Relaxed structures from a DFT study of HCl adsorbed on Ge(110), with one H on each top Ge atom

They can include metastable forms and reference structures, such as a clean host or a free molecule. Learned potentials proposed many of the starting structures, and made any amorphous part.

A slab (ClGe60H25), relaxed in r2SCAN+rVV10 with the first 24 atoms held:
86
Lattice="11.9997 0 0 0 11.3135 0 0 0 27" pbc="T T F"
H 2 0.518 5
H 6 0.518 5
H 10 0.518 5
H 0 3.724 5
H 4 3.724 5
H 8 3.724 5
H 2 6.175 5
H 6 6.175 5
H 10 6.175 5
H 0 9.381 5
H 4 9.381 5
H 8 9.381 5
Ge 2 1.414 6.253
Ge 6 1.414 6.253
Ge 10 1.414 6.253
Ge 0 2.828 6.253
Ge 4 2.828 6.253
Ge 8 2.828 6.253
Ge 2 7.071 6.253
Ge 6 7.071 6.253
Ge 10 7.071 6.253
Ge 0 8.485 6.253
Ge 4 8.485 6.253
Ge 8 8.485 6.253
Ge 2 -0.001 8.232
Ge 6 -0.001 8.231
Ge 0 4.244 8.232
Ge 4 4.243 8.234
Ge 8 4.244 8.232
Ge 2 5.656 8.233
Ge 6 5.656 8.233
Ge 10 5.656 8.232
Ge 0.001 9.899 8.233
Ge 4 9.9 8.232
Ge 8 9.899 8.233
Ge 10 11.312 8.233
Ge 2 1.415 10.221
Ge 6 1.415 10.221
Ge 10 1.414 10.225
Ge 0 2.831 10.225
Ge 4 2.83 10.229
Ge 8.001 2.831 10.225
Ge 2.001 7.067 10.227
Ge 5.999 7.067 10.227
Ge 10 7.07 10.224
Ge 0.001 8.484 10.225
Ge 4 8.484 10.223
Ge 8 8.484 10.225
Ge 1.997 0.003 12.213
Ge 6.004 0.003 12.212
Ge 10 0.001 12.219
Ge -0.001 4.243 12.219
Ge 4 4.231 12.234
Ge 8.002 4.244 12.219
Ge 2.003 5.652 12.221
Ge 5.997 5.652 12.221
Ge 10 5.659 12.219
Ge 0 9.9 12.216
Ge 4 9.909 12.209
Ge 8.001 9.9 12.216
Ge 1.993 1.423 14.19
Ge 6.009 1.423 14.189
Ge 10 1.429 14.191
Ge -0.001 2.813 14.19
Ge 4.001 2.796 14.21
Ge 8.002 2.814 14.19
Ge 1.995 7.086 14.192
Ge 6.006 7.086 14.192
Ge 10 7.088 14.191
Ge 4 8.463 14.17
Ge 8.002 8.475 14.191
Ge 11.998 8.474 14.191
H 1.965 0.511 15.429
H 6.038 0.51 15.427
H 10 0.532 15.444
H 0.002 3.709 15.443
H 7.999 3.709 15.443
H 2.007 6.197 15.45
H 5.994 6.197 15.45
H 10 6.192 15.444
H 0.003 9.37 15.445
H 4 9.365 15.431
H 7.998 9.37 15.445
H 4.001 3.694 15.461
H 4.011 10.7 16.788
Cl 4.019 0.217 17.771

A slab (ClGe60H25), relaxed in r2SCAN+rVV10 with the first 24 atoms held:
86
Lattice="11.9997 0 0 0 11.3135 0 0 0 27" pbc="T T F"
H 2 0.518 5
H 6 0.518 5
H 10 0.518 5
H 0 3.724 5
H 4 3.724 5
H 8 3.724 5
H 2 6.175 5
H 6 6.175 5
H 10 6.175 5
H 0 9.381 5
H 4 9.381 5
H 8 9.381 5
Ge 2 1.414 6.253
Ge 6 1.414 6.253
Ge 10 1.414 6.253
Ge 0 2.828 6.253
Ge 4 2.828 6.253
Ge 8 2.828 6.253
Ge 2 7.071 6.253
Ge 6 7.071 6.253
Ge 10 7.071 6.253
Ge 0 8.485 6.253
Ge 4 8.485 6.253
Ge 8 8.485 6.253
Ge 10 -0.001 8.233
Ge 0 4.244 8.232
Ge 4 4.244 8.234
Ge 8 4.244 8.232
Ge 2 5.656 8.233
Ge 6 5.656 8.233
Ge 10 5.656 8.232
Ge 0 9.899 8.233
Ge 4 9.9 8.232
Ge 8 9.899 8.233
Ge 2 11.312 8.231
Ge 6 11.312 8.231
Ge 2 1.416 10.219
Ge 6 1.416 10.219
Ge 10 1.415 10.225
Ge 0 2.831 10.225
Ge 4 2.831 10.228
Ge 8 2.831 10.225
Ge 2.001 7.067 10.227
Ge 5.999 7.067 10.227
Ge 10 7.07 10.225
Ge 0 8.484 10.225
Ge 4 8.485 10.224
Ge 7.999 8.484 10.225
Ge 1.998 0.002 12.208
Ge 6.002 0.002 12.209
Ge 10 0.001 12.218
Ge 0 4.245 12.22
Ge 4 4.232 12.232
Ge 8 4.245 12.22
Ge 2.004 5.655 12.224
Ge 5.996 5.655 12.224
Ge 10 5.659 12.22
Ge -0.001 9.9 12.216
Ge 4 9.906 12.212
Ge 8 9.9 12.217
Ge 1.991 1.425 14.182
Ge 6.008 1.426 14.182
Ge 10 1.429 14.191
Ge 3.999 2.799 14.21
Ge 8.002 2.816 14.192
Ge 11.997 2.816 14.191
Ge 2 7.091 14.193
Ge 6 7.091 14.193
Ge 10 7.089 14.192
Ge 0 8.474 14.192
Ge 4 8.477 14.184
Ge 8 8.474 14.192
H 1.962 0.505 15.416
H 6.036 0.505 15.416
H 10 0.532 15.443
H 0.003 3.709 15.446
H 7.996 3.709 15.446
H 2.008 6.199 15.449
H 5.992 6.199 15.449
H 10 6.193 15.445
H 0.001 9.371 15.444
H 4.001 9.381 15.441
H 7.999 9.371 15.444
H 4 3.7 15.458
H 4.004 11.263 16.854
Cl 3.992 0.821 17.796
